Relaxed crystal structures

CaGdO2 (R-3m), relaxed in BEEF-vdW:
{"group": "R-3m", "cell": {"a": 3.443, "c": 17.192}, "sites": [["Ca", "3a", 0, 0, 0], ["Gd", "3b", 0, 0, 0.5], ["O", "6c", 0, 0, 0.252]]}
